Relaxed structures from a DFT study of Ti(OiPr)4 adsorbed on β-Si3N4(0001) with 6.0 NH2 and 6.0 NH per nm²

They can include metastable forms and reference structures, such as a clean host or a free molecule. Learned potentials proposed many of the starting structures, and made any amorphous part.

A slab (C12H73N69O4Si45Ti), relaxed in r2SCAN+rVV10 with the first 60 atoms held:
204
Lattice="13.1581 0 0 -6.5791 11.3953 0 0 0 33" pbc="T T F"
H 10.907 0.976 5
H 6.859 1.361 5
H 1.971 1.461 5
H 4.328 4.775 5
H 0.28 5.159 5
H 8.55 5.26 5
H -2.251 8.573 5
H 6.859 8.957 5
H 1.971 9.058 5
H 4.546 1.866 5.36
H -0.657 2.727 5.36
H 9.268 3.005 5.359
H -2.033 5.664 5.36
H 5.922 6.525 5.36
H 2.689 6.803 5.359
H 4.546 9.463 5.36
H -0.657 10.323 5.36
H -3.89 10.602 5.359
N 8.772 0 6.197
Si 10.487 0.212 6.197
Si 7.731 1.379 6.197
Si 1.52 2.207 6.197
N -0.203 2.392 6.197
N 4.609 2.426 6.197
N 8.752 2.779 6.197
N 2.193 3.798 6.197
Si 3.908 4.011 6.197
Si 1.152 5.177 6.197
Si 8.099 6.006 6.197
N -1.97 6.225 6.197
N 6.376 6.191 6.197
N 2.173 6.577 6.197
N -4.386 7.597 6.197
Si -2.672 7.809 6.197
Si 7.731 8.975 6.197
Si 1.52 9.804 6.197
N -0.203 9.989 6.197
N 4.609 10.023 6.197
N -4.406 10.375 6.197
N 4.386 0 7.649
N 10.985 1.02 7.649
N 1.97 1.372 7.649
N 6.782 1.406 7.649
Si 5.059 1.591 7.649
Si -1.152 2.42 7.649
Si 9.251 3.586 7.649
N -2.193 3.799 7.649
N 4.406 4.818 7.649
N 0.203 5.205 7.649
N 8.549 5.171 7.649
Si -1.52 5.389 7.649
Si 5.427 6.218 7.649
Si 2.672 7.384 7.649
N 4.386 7.597 7.649
N -2.173 8.617 7.649
N 1.97 8.969 7.649
N 6.782 9.003 7.649
Si 5.059 9.188 7.649
Si -1.152 10.017 7.649
Si -3.908 11.183 7.649
N 8.773 0.001 9.125
Si 10.493 0.201 9.101
Si 7.74 1.39 9.1
Si 1.505 2.206 9.104
N -0.22 2.391 9.092
N 4.622 2.415 9.1
N 8.758 2.793 9.095
N 2.195 3.796 9.121
Si 3.913 3.999 9.103
Si 1.158 5.182 9.099
Si 8.084 6.007 9.102
N -1.962 6.211 9.095
N 6.358 6.189 9.097
N 2.183 6.587 9.099
N -4.386 7.597 9.131
Si -2.664 7.797 9.102
Si 7.741 8.989 9.1
Si 1.508 9.807 9.1
N -0.218 9.987 9.095
N 4.618 10.01 9.095
N -4.394 10.39 9.096
N 0.214 5.198 10.546
N 10.986 1.003 10.553
N 1.953 1.379 10.555
N 6.801 1.411 10.555
Si 5.084 1.589 10.561
Si -1.165 2.41 10.553
Si 9.244 3.602 10.556
N 10.96 3.799 10.647
N 4.404 4.803 10.563
N 8.527 5.175 10.557
Si -1.502 5.382 10.555
Si 5.414 6.205 10.558
Si 2.667 7.402 10.554
N -2.167 8.599 10.558
N 1.965 8.982 10.555
N 6.798 9.016 10.555
Si 5.079 9.185 10.554
Si -1.163 10.004 10.556
Si -3.909 11.208 10.557
N 4.392 0.003 10.655
N 4.387 7.599 10.656
N -0.162 2.407 11.927
N 4.601 2.468 11.95
N 8.745 2.73 11.939
N 6.421 6.227 11.945
N -2.006 6.251 11.94
N 2.135 6.532 11.926
N -0.156 10.004 11.939
N 4.57 10.053 11.937
N -4.391 10.32 11.935
Si 10.485 0.233 12.022
Si 7.726 1.363 12.02
Si 1.528 2.202 12.035
Si 3.881 4.008 12.02
Si 1.131 5.148 12.018
Si 8.121 6.006 12.022
Si -2.677 7.821 12.021
Si 7.734 8.965 12.011
Si 1.539 9.813 12.012
N 2.19 3.796 12.149
N 8.781 0 12.178
N -4.383 7.596 12.184
H 9.494 2.703 12.63
H -0.51 3.042 12.643
H -2.412 5.616 12.627
H 6.107 6.944 12.6
H 4.213 9.416 12.644
H -3.632 10.265 12.612
H -0.492 10.688 12.617
H 4.307 1.847 12.698
H 2.549 6.884 12.778
N 10.923 1.122 13.433
N 6.745 1.256 13.432
H 5.418 4.984 13.413
N 0.167 5.062 13.436
N 8.684 5.175 13.427
N -2.245 8.725 13.434
N 6.732 8.913 13.423
N 1.966 1.418 13.478
N 4.426 4.77 13.519
N 2.053 8.975 13.454
H 1.878 0.422 13.582
H 11.9 1.314 13.605
H 8.35 4.236 13.59
H 3.975 5.674 13.638
H -0.505 5.794 13.608
H -1.267 8.934 13.571
H 6.111 9.7 13.556
H 6.106 1.99 13.702
H 1.471 8.204 13.755
H 2.606 1.852 14.129
H 7.229 0.886 14.236
H 2.187 9.604 14.235
H 10.44 0.861 14.28
H 0.727 4.848 14.254
H 8.653 5.722 14.276
H -2.675 8.393 14.287
H 7.258 8.729 14.268
H 6.529 6.541 14.782
H 4.55 0.376 14.941
O 4.263 2.362 15.217
H 4.28 7.347 15.37
H 0.53 6.796 15.483
O 2.614 5.093 15.651
C 4.434 1.069 15.788
Ti 4.189 4.118 15.805
C 6.192 6.43 15.823
H 2.303 0.7 15.991
O 5.708 5.119 15.985
H 5.49 8.473 15.994
H 6.539 1.461 16.128
C 5.1 7.458 16.084
H 1.976 7.623 16.09
H 0.088 4.341 16.249
C 1.194 6.906 16.343
C 3.208 0.668 16.598
C 5.689 1.015 16.646
H 8.131 5.846 16.579
H 7.856 7.602 16.571
C 1.809 5.567 16.724
C 7.388 6.629 16.743
H -0.644 11.376 16.9
H -3.248 11.048 16.985
C 0.763 4.526 17.088
H 4.699 7.328 17.093
H 0.613 7.308 17.176
H 3.087 1.351 17.441
H 1.251 3.587 17.354
H 5.532 1.573 17.569
O 4.033 3.746 17.594
H 2.451 5.731 17.601
H 7.071 6.581 17.788
H 0.166 4.86 17.94
H 6.551 3.998 18.293
H 4.545 5.46 18.596
C 4.485 4.374 18.776
C 5.876 3.879 19.141
H 5.842 2.825 19.423
H 2.494 4.485 19.617
C 3.482 4.114 19.889
H 6.272 4.445 19.988
H 3.406 3.04 20.072
H 3.796 4.602 20.815

A slab (C12H73N69O4Si45Ti), relaxed in r2SCAN+rVV10 with the first 60 atoms held:
204
Lattice="13.1581 0 0 -6.5791 11.3953 0 0 0 33" pbc="T T F"
H 10.907 0.976 5
H 6.859 1.361 5
H 1.971 1.461 5
H 4.328 4.775 5
H 0.28 5.159 5
H 8.55 5.26 5
H -2.251 8.573 5
H 6.859 8.957 5
H 1.971 9.058 5
H 4.546 1.866 5.36
H -0.657 2.727 5.36
H 9.268 3.005 5.359
H -2.033 5.664 5.36
H 5.922 6.525 5.36
H 2.689 6.803 5.359
H 4.546 9.463 5.36
H -0.657 10.323 5.36
H -3.89 10.602 5.359
N 8.772 0 6.197
Si 10.487 0.212 6.197
Si 7.731 1.379 6.197
Si 1.52 2.207 6.197
N -0.203 2.392 6.197
N 4.609 2.426 6.197
N 8.752 2.779 6.197
N 2.193 3.798 6.197
Si 3.908 4.011 6.197
Si 1.152 5.177 6.197
Si 8.099 6.006 6.197
N -1.97 6.225 6.197
N 6.376 6.191 6.197
N 2.173 6.577 6.197
N -4.386 7.597 6.197
Si -2.672 7.809 6.197
Si 7.731 8.975 6.197
Si 1.52 9.804 6.197
N -0.203 9.989 6.197
N 4.609 10.023 6.197
N -4.406 10.375 6.197
N 4.386 0 7.649
N 10.985 1.02 7.649
N 1.97 1.372 7.649
N 6.782 1.406 7.649
Si 5.059 1.591 7.649
Si -1.152 2.42 7.649
Si 9.251 3.586 7.649
N -2.193 3.799 7.649
N 4.406 4.818 7.649
N 0.203 5.205 7.649
N 8.549 5.171 7.649
Si -1.52 5.389 7.649
Si 5.427 6.218 7.649
Si 2.672 7.384 7.649
N 4.386 7.597 7.649
N -2.173 8.617 7.649
N 1.97 8.969 7.649
N 6.782 9.003 7.649
Si 5.059 9.188 7.649
Si -1.152 10.017 7.649
Si -3.908 11.183 7.649
N 8.772 0 9.133
Si 10.493 0.2 9.102
Si 7.738 1.391 9.102
Si 1.505 2.207 9.102
N -0.22 2.392 9.096
N 4.617 2.413 9.095
N 8.758 2.793 9.096
N 2.193 3.798 9.132
Si 3.914 3.998 9.101
Si 1.159 5.189 9.101
Si 8.085 6.007 9.103
N -1.963 6.211 9.094
N 6.359 6.191 9.095
N 2.181 6.59 9.095
N -4.387 7.598 9.13
Si -2.666 7.797 9.102
Si 7.737 8.987 9.104
Si 1.506 9.805 9.102
N -0.218 9.988 9.094
N 4.617 10.011 9.095
N -4.399 10.389 9.095
N 10.989 1.003 10.558
N 1.95 1.375 10.556
N 6.795 1.419 10.557
Si 5.075 1.584 10.554
Si -1.168 2.41 10.556
Si 9.241 3.605 10.559
N 10.961 3.8 10.649
N 4.412 4.8 10.556
N 0.215 5.219 10.556
N 8.526 5.177 10.559
Si -1.507 5.386 10.556
Si 5.417 6.208 10.557
Si 2.669 7.401 10.555
N 4.387 7.598 10.648
N -2.165 8.596 10.555
N 1.952 8.973 10.557
N 6.796 9.02 10.56
Si 5.076 9.185 10.556
Si -1.163 10.002 10.555
Si -3.91 11.197 10.556
N -2.192 11.394 10.646
N -0.161 2.425 11.937
N 4.559 2.447 11.937
N 8.748 2.723 11.938
N -2.017 6.249 11.939
N 6.419 6.224 11.942
N 2.179 6.522 11.937
N -0.154 10.018 11.934
N 4.552 10.048 11.936
N -4.394 10.322 11.939
Si 10.474 0.229 12.02
Si 7.721 1.362 12.021
Si 1.532 2.209 12.015
Si 3.895 4.019 12.012
Si 1.147 5.162 12.015
Si 8.115 6.011 12.027
Si -2.679 7.825 12.023
Si 7.727 8.964 12.026
Si 1.537 9.806 12.02
N 8.771 0 12.19
N 2.191 3.797 12.182
N -4.384 7.6 12.183
H 4.142 1.814 12.618
H 9.496 2.696 12.63
H -0.502 3.098 12.623
H -2.449 5.614 12.61
H 2.936 6.477 12.619
H 6.084 6.911 12.617
H 4.134 9.414 12.616
H -3.629 10.262 12.611
H -0.503 10.682 12.624
N 10.921 1.125 13.432
N 6.719 1.295 13.433
N 2.083 1.373 13.426
N 4.339 4.913 13.427
N 0.147 5.109 13.428
N 8.668 5.177 13.427
N -2.227 8.728 13.416
N 6.721 8.924 13.43
N 2.094 8.971 13.43
H 1.762 0.421 13.542
H 5.324 5.105 13.549
H -0.505 5.875 13.534
H 6.038 9.668 13.489
H 11.905 1.321 13.558
H 6.06 2.049 13.564
H 8.344 4.237 13.594
H 1.785 8.019 13.561
H -1.247 8.919 13.56
H 10.504 0.78 14.286
H 7.225 1.093 14.285
H 1.982 1.901 14.282
H 3.926 4.548 14.275
H 0.664 4.95 14.283
H 8.753 5.725 14.274
H -2.711 8.485 14.271
H 7.244 8.859 14.297
H 2.034 9.504 14.287
H 6.349 6.579 14.89
H -3.106 10.993 14.93
H -2.162 5.313 14.981
H 3.967 6.768 15.527
H 4.757 8.344 15.526
O -3.406 6.602 15.929
C 6.079 6.701 15.946
H -0.808 7.175 15.876
O -3.994 9.467 15.925
C -2.343 5.665 16.004
C 4.723 7.376 16.028
C -3.264 10.679 15.97
H -1.337 9.712 16.073
H 1.505 0.426 16.235
H 5.41 4.657 16.163
H 9.498 4.015 16.436
C -1.097 6.352 16.534
O 7.05 7.555 16.535
H 7.113 4.914 16.57
C 6.113 5.348 16.635
H -0.264 5.648 16.591
C -1.909 10.462 16.623
H -1.336 11.391 16.629
C 2.49 0.333 16.696
H 2.989 1.304 16.662
Ti -4.359 7.898 16.751
H -1.974 3.732 16.891
C 10.391 4.482 16.855
H 4.436 7.524 17.072
H -1.284 6.752 17.534
H 2.356 0.047 17.743
H 5.844 5.451 17.689
H -2.036 10.119 17.654
H 10.171 4.81 17.875
O -3.906 7.971 18.487
H 6.856 7.387 19.45
H 7.869 5.941 19.58
C -4.22 7.79 19.852
C 7.688 6.937 19.993
H -2.812 6.188 20.144
H -4.414 8.785 20.276
H -2.136 7.803 20.411
C -3.019 7.179 20.553
H 7.408 6.832 21.043
H -3.207 7.079 21.624

A slab (C12H73N69O4Si45Ti), relaxed in r2SCAN+rVV10 with the first 60 atoms held:
204
Lattice="13.1581 0 0 -6.5791 11.3953 0 0 0 33" pbc="T T F"
H 10.907 0.976 5
H 6.859 1.361 5
H 1.971 1.461 5
H 4.328 4.775 5
H 0.28 5.159 5
H 8.55 5.26 5
H -2.251 8.573 5
H 6.859 8.957 5
H 1.971 9.058 5
H 4.546 1.866 5.36
H -0.657 2.727 5.36
H 9.268 3.005 5.359
H -2.033 5.664 5.36
H 5.922 6.525 5.36
H 2.689 6.803 5.359
H 4.546 9.463 5.36
H -0.657 10.323 5.36
H -3.89 10.602 5.359
N 8.772 0 6.197
Si 10.487 0.212 6.197
Si 7.731 1.379 6.197
Si 1.52 2.207 6.197
N -0.203 2.392 6.197
N 4.609 2.426 6.197
N 8.752 2.779 6.197
N 2.193 3.798 6.197
Si 3.908 4.011 6.197
Si 1.152 5.177 6.197
Si 8.099 6.006 6.197
N -1.97 6.225 6.197
N 6.376 6.191 6.197
N 2.173 6.577 6.197
N -4.386 7.597 6.197
Si -2.672 7.809 6.197
Si 7.731 8.975 6.197
Si 1.52 9.804 6.197
N -0.203 9.989 6.197
N 4.609 10.023 6.197
N -4.406 10.375 6.197
N 4.386 0 7.649
N 10.985 1.02 7.649
N 1.97 1.372 7.649
N 6.782 1.406 7.649
Si 5.059 1.591 7.649
Si -1.152 2.42 7.649
Si 9.251 3.586 7.649
N -2.193 3.799 7.649
N 4.406 4.818 7.649
N 0.203 5.205 7.649
N 8.549 5.171 7.649
Si -1.52 5.389 7.649
Si 5.427 6.218 7.649
Si 2.672 7.384 7.649
N 4.386 7.597 7.649
N -2.173 8.617 7.649
N 1.97 8.969 7.649
N 6.782 9.003 7.649
Si 5.059 9.188 7.649
Si -1.152 10.017 7.649
Si -3.908 11.183 7.649
N 8.772 -0.001 9.132
Si 10.493 0.2 9.103
Si 7.738 1.39 9.102
Si 1.505 2.207 9.101
N -0.22 2.392 9.095
N 4.617 2.412 9.095
N 8.759 2.792 9.094
N 2.192 3.798 9.132
Si 3.914 3.998 9.101
Si 1.159 5.189 9.101
Si 8.085 6.007 9.103
N -1.962 6.211 9.094
N 6.359 6.191 9.094
N 2.182 6.59 9.095
N -4.386 7.597 9.131
Si -2.665 7.797 9.104
Si 7.738 8.987 9.104
Si 1.506 9.804 9.102
N -0.219 9.987 9.095
N 4.62 10.01 9.096
N -4.398 10.389 9.095
N 10.989 1.002 10.558
N 1.95 1.375 10.556
N 6.795 1.417 10.556
Si 5.075 1.583 10.555
Si -1.168 2.41 10.555
Si 9.241 3.604 10.556
N 10.961 3.799 10.647
N 4.412 4.8 10.555
N 0.215 5.22 10.555
N 8.525 5.175 10.556
Si -1.506 5.384 10.555
Si 5.417 6.207 10.556
Si 2.671 7.402 10.555
N 4.389 7.599 10.649
N -2.165 8.594 10.561
N 1.953 8.973 10.557
N 6.8 9.019 10.562
Si 5.08 9.186 10.559
Si -1.163 10.001 10.557
Si -3.911 11.197 10.556
N -2.192 11.393 10.648
N -0.162 2.426 11.937
N 4.558 2.447 11.936
N 8.752 2.719 11.933
N -2.02 6.241 11.94
N 6.419 6.219 11.939
N 2.182 6.523 11.937
N -0.154 10.021 11.937
N 4.563 10.052 11.939
N -4.396 10.32 11.941
Si 10.476 0.229 12.022
Si 7.723 1.36 12.02
Si 1.532 2.213 12.012
Si 3.895 4.02 12.013
Si 1.147 5.164 12.014
Si 8.115 6.004 12.027
Si -2.678 7.818 12.028
Si 7.729 8.958 12.029
Si 1.54 9.805 12.021
N 2.191 3.799 12.179
N -4.383 7.593 12.189
N 2.194 11.394 12.189
H 4.143 1.814 12.62
H 9.499 2.692 12.624
H -0.502 3.1 12.621
H -2.456 5.604 12.606
H 2.937 6.479 12.62
H 6.08 6.908 12.611
H 4.157 9.418 12.626
H -3.628 10.265 12.611
H -0.495 10.697 12.619
N 10.919 1.13 13.433
N 6.721 1.294 13.43
N 2.082 1.381 13.426
N 4.342 4.911 13.429
N 0.148 5.111 13.426
N 8.662 5.16 13.417
N -2.217 8.713 13.43
N 6.73 8.905 13.431
N 2.097 8.97 13.43
H 1.753 0.432 13.543
H 5.33 5.091 13.546
H -0.512 5.87 13.527
H -1.234 8.927 13.521
H 11.901 1.325 13.565
H 6.055 2.04 13.564
H 8.351 4.214 13.576
H 1.783 8.019 13.56
H 6.071 9.658 13.568
H 10.492 0.794 14.286
H 7.215 1.078 14.285
H 1.964 1.918 14.275
H 3.933 4.544 14.278
H 0.666 4.964 14.283
H 8.813 5.683 14.27
H -2.598 8.367 14.303
H 7.175 8.628 14.297
H 2.026 9.503 14.286
H 6.303 6.449 14.826
H -4 10.311 14.854
H -2.093 4.935 14.954
H 4.88 8.344 15.515
H -1.69 10.817 15.519
H 3.891 0.873 15.607
H 4.029 6.814 15.724
O -3.268 6.268 15.93
C 6.169 6.66 15.894
C -3.767 10.431 15.919
C -2.302 5.231 15.989
C -2.52 11.285 16.049
H -0.662 6.633 16.08
C 4.867 7.414 16.085
H 1.352 0.601 16.224
H 9.392 3.666 16.227
O 7.251 7.493 16.289
H 5.404 4.694 16.365
O -3.488 9.137 16.434
H 7.163 4.842 16.494
H -5.839 10.362 16.522
H -0.252 4.997 16.637
C -1.031 5.764 16.629
C -4.972 11.017 16.635
C 10.286 4.036 16.733
C 6.217 5.357 16.672
H 11.017 3.226 16.77
Ti -4.19 7.531 16.84
H 4.328 0.008 17.102
H 4.714 7.645 17.143
H 6.121 5.553 17.743
H -1.229 6.063 17.661
H -4.759 11.135 17.7
H 10.02 4.319 17.755
O -4.068 7.202 18.604
H -1.669 8.262 19.215
H -2.921 9.508 19.255
C -2.529 8.635 19.778
C -3.59 7.553 19.885
H -2.213 5.902 20.029
H -4.445 7.943 20.455
H 9.313 5.536 20.609
C -3.071 6.302 20.574
H -2.188 8.94 20.769
H -2.756 6.528 21.595

A slab (C12H73N69O4Si45Ti), relaxed in r2SCAN+rVV10 with the first 60 atoms held:
204
Lattice="13.1581 0 0 -6.5791 11.3953 0 0 0 33" pbc="T T F"
H 10.907 0.976 5
H 6.859 1.361 5
H 1.971 1.461 5
H 4.328 4.775 5
H 0.28 5.159 5
H 8.55 5.26 5
H -2.251 8.573 5
H 6.859 8.957 5
H 1.971 9.058 5
H 4.546 1.866 5.36
H -0.657 2.727 5.36
H 9.268 3.005 5.359
H -2.033 5.664 5.36
H 5.922 6.525 5.36
H 2.689 6.803 5.359
H 4.546 9.463 5.36
H -0.657 10.323 5.36
H -3.89 10.602 5.359
N 8.772 0 6.197
Si 10.487 0.212 6.197
Si 7.731 1.379 6.197
Si 1.52 2.207 6.197
N -0.203 2.392 6.197
N 4.609 2.426 6.197
N 8.752 2.779 6.197
N 2.193 3.798 6.197
Si 3.908 4.011 6.197
Si 1.152 5.177 6.197
Si 8.099 6.006 6.197
N -1.97 6.225 6.197
N 6.376 6.191 6.197
N 2.173 6.577 6.197
N -4.386 7.597 6.197
Si -2.672 7.809 6.197
Si 7.731 8.975 6.197
Si 1.52 9.804 6.197
N -0.203 9.989 6.197
N 4.609 10.023 6.197
N -4.406 10.375 6.197
N 4.386 0 7.649
N 10.985 1.02 7.649
N 1.97 1.372 7.649
N 6.782 1.406 7.649
Si 5.059 1.591 7.649
Si -1.152 2.42 7.649
Si 9.251 3.586 7.649
N -2.193 3.799 7.649
N 4.406 4.818 7.649
N 0.203 5.205 7.649
N 8.549 5.171 7.649
Si -1.52 5.389 7.649
Si 5.427 6.218 7.649
Si 2.672 7.384 7.649
N 4.386 7.597 7.649
N -2.173 8.617 7.649
N 1.97 8.969 7.649
N 6.782 9.003 7.649
Si 5.059 9.188 7.649
Si -1.152 10.017 7.649
Si -3.908 11.183 7.649
N 8.773 0 9.132
Si 10.493 0.202 9.103
Si 7.738 1.39 9.102
Si 1.506 2.208 9.1
N -0.219 2.393 9.096
N 4.618 2.413 9.095
N 8.761 2.792 9.095
N 2.192 3.799 9.127
Si 3.913 3.998 9.101
Si 1.159 5.189 9.102
Si 8.085 6.007 9.101
N -1.963 6.21 9.096
N 6.36 6.192 9.095
N 2.18 6.592 9.096
N -4.386 7.597 9.133
Si -2.665 7.797 9.102
Si 7.737 8.987 9.102
Si 1.506 9.805 9.102
N -0.219 9.988 9.095
N 4.617 10.011 9.096
N -4.398 10.387 9.094
N 1.954 1.373 10.549
N 10.992 1.004 10.557
N 6.795 1.419 10.556
Si 5.074 1.587 10.557
Si -1.157 2.408 10.561
Si 9.249 3.6 10.555
N 4.41 4.804 10.553
N 0.215 5.22 10.556
N 8.532 5.173 10.554
Si -1.503 5.385 10.559
Si 5.413 6.209 10.555
Si 2.664 7.401 10.558
N -2.167 8.597 10.559
N 1.952 8.975 10.558
N 6.793 9.016 10.557
Si 5.073 9.186 10.559
Si -1.163 10.004 10.557
Si -3.911 11.196 10.554
N -2.193 11.394 10.648
N -2.191 3.798 10.653
N 4.383 7.6 10.651
N -0.151 2.412 11.944
N 4.567 2.453 11.938
N 8.753 2.726 11.938
N -2.016 6.249 11.944
N 6.416 6.218 11.937
N 2.172 6.526 11.942
N -0.157 10.02 11.939
N 4.564 10.053 11.945
N -4.4 10.313 11.935
Si 10.478 0.234 12.021
Si 7.722 1.365 12.019
Si 1.548 2.208 12.014
Si 3.898 4.024 12.015
Si 1.145 5.158 12.018
Si 8.11 6.006 12.012
Si -2.682 7.822 12.022
Si 7.723 8.955 12.017
Si 1.537 9.81 12.019
N 8.774 0.004 12.184
N 2.195 3.8 12.161
N 8.771 7.592 12.187
H 4.13 1.828 12.617
H 9.514 2.673 12.616
H -0.483 3.091 12.629
H -2.425 5.617 12.63
H 2.936 6.471 12.615
H 6.076 6.888 12.625
H 4.128 9.421 12.617
H -3.637 10.259 12.61
H -0.496 10.701 12.618
N 10.9 1.148 13.428
N 6.723 1.294 13.428
N 2.148 1.376 13.401
N 4.32 4.913 13.438
N 0.155 5.078 13.434
N 8.649 5.159 13.425
N -2.244 8.733 13.425
N 6.718 8.879 13.425
N 2.099 8.978 13.427
H 1.849 0.413 13.48
H 8.326 4.203 13.508
H 6.024 9.605 13.532
H 11.869 1.38 13.595
H 6.037 2.023 13.558
H 5.301 5.097 13.595
H -0.491 5.843 13.577
H 1.782 8.027 13.553
H -1.265 8.946 13.552
H 10.442 0.838 14.273
H 7.214 1.083 14.286
H 1.96 1.872 14.264
H 3.875 4.537 14.267
H 0.679 4.878 14.278
H 8.467 5.676 14.275
H -2.667 8.407 14.283
H 7.221 8.713 14.285
H 2.019 9.508 14.284
H -2.066 4.423 14.916
H 2.424 6.37 14.942
H -6.537 11.337 14.889
H -3.265 6.475 15.698
H -1.51 6.672 15.799
C 0.19 0.287 15.921
O 0.321 1.696 15.854
H -4.253 11.344 15.855
H 8.895 4.066 16.027
C -2.178 4.629 15.988
C 2.287 6.484 16.017
C -2.363 6.122 16.201
H 1.235 6.702 16.222
O 1.938 4.118 16.263
H 2.893 7.332 16.346
H 11.238 0.404 16.365
H 10.016 2.746 16.382
C 9.826 3.81 16.536
H 3.755 4.996 16.495
H -5.187 9.983 16.5
C -5.111 11.072 16.473
O -0.98 4.24 16.637
C 2.704 5.215 16.739
H 5.391 10.228 16.731
Ti 0.461 3.201 16.837
C 5.553 11.308 16.751
H -2.448 6.342 17.268
H 1.641 0.036 17.491
H 9.703 3.992 17.607
H 12.277 0.226 17.789
C 2.582 5.353 18.249
H 1.551 5.597 18.523
O 0.63 2.777 18.574
H 3.23 6.153 18.612
H 2.859 4.422 18.747
H -1.36 4.311 19.423
H 11.282 2.624 19.528
C 0.219 2.924 19.916
C -1.228 3.381 19.977
H -0.189 0.83 20.215
H 0.859 3.696 20.369
H 1.485 1.298 20.556
C 0.444 1.61 20.645
H -1.539 3.538 21.011
H 0.198 1.711 21.703

The free adsorbate (C12H28O4Ti), relaxed in r2SCAN+rVV10:
45
C12H28O4Ti
Ti 0.319 -0.079 -0.7
C 0.695 -3.759 -0.145
C 0.139 -3.035 -1.361
C -1.381 -3.023 -1.373
O 0.647 -1.717 -1.397
H 0.348 -3.267 0.767
H 0.363 -4.799 -0.127
H 1.785 -3.74 -0.156
H 0.499 -3.534 -2.271
H -1.776 -4.039 -1.432
H -1.759 -2.56 -0.457
H -1.753 -2.451 -2.224
C 0.786 3.252 -0.933
C 2.005 2.39 -1.223
C 3.127 2.636 -0.228
O 1.664 1.019 -1.2
H -0.011 3.043 -1.647
H 0.413 3.042 0.074
H 1.038 4.313 -0.99
H 2.369 2.613 -2.235
H 3.973 1.98 -0.439
H 3.467 3.672 -0.277
H 2.777 2.433 0.787
C 2.403 -0.657 2.125
C 1.03 -0.028 2.297
C 0.24 -0.661 3.429
O 0.289 -0.153 1.099
H 3.002 -0.529 3.029
H 2.299 -1.725 1.923
H 2.931 -0.197 1.289
H 1.151 1.046 2.503
H 0.109 -1.729 3.239
H -0.745 -0.202 3.512
H 0.764 -0.539 4.379
C -3.23 0.29 0.179
C -2.467 1.199 -0.769
C -3.291 1.592 -1.983
O -1.293 0.548 -1.213
H -4.111 0.8 0.576
H -2.593 -0.008 1.013
H -3.558 -0.608 -0.349
H -2.17 2.11 -0.229
H -4.192 2.128 -1.679
H -2.712 2.232 -2.649
H -3.587 0.698 -2.535
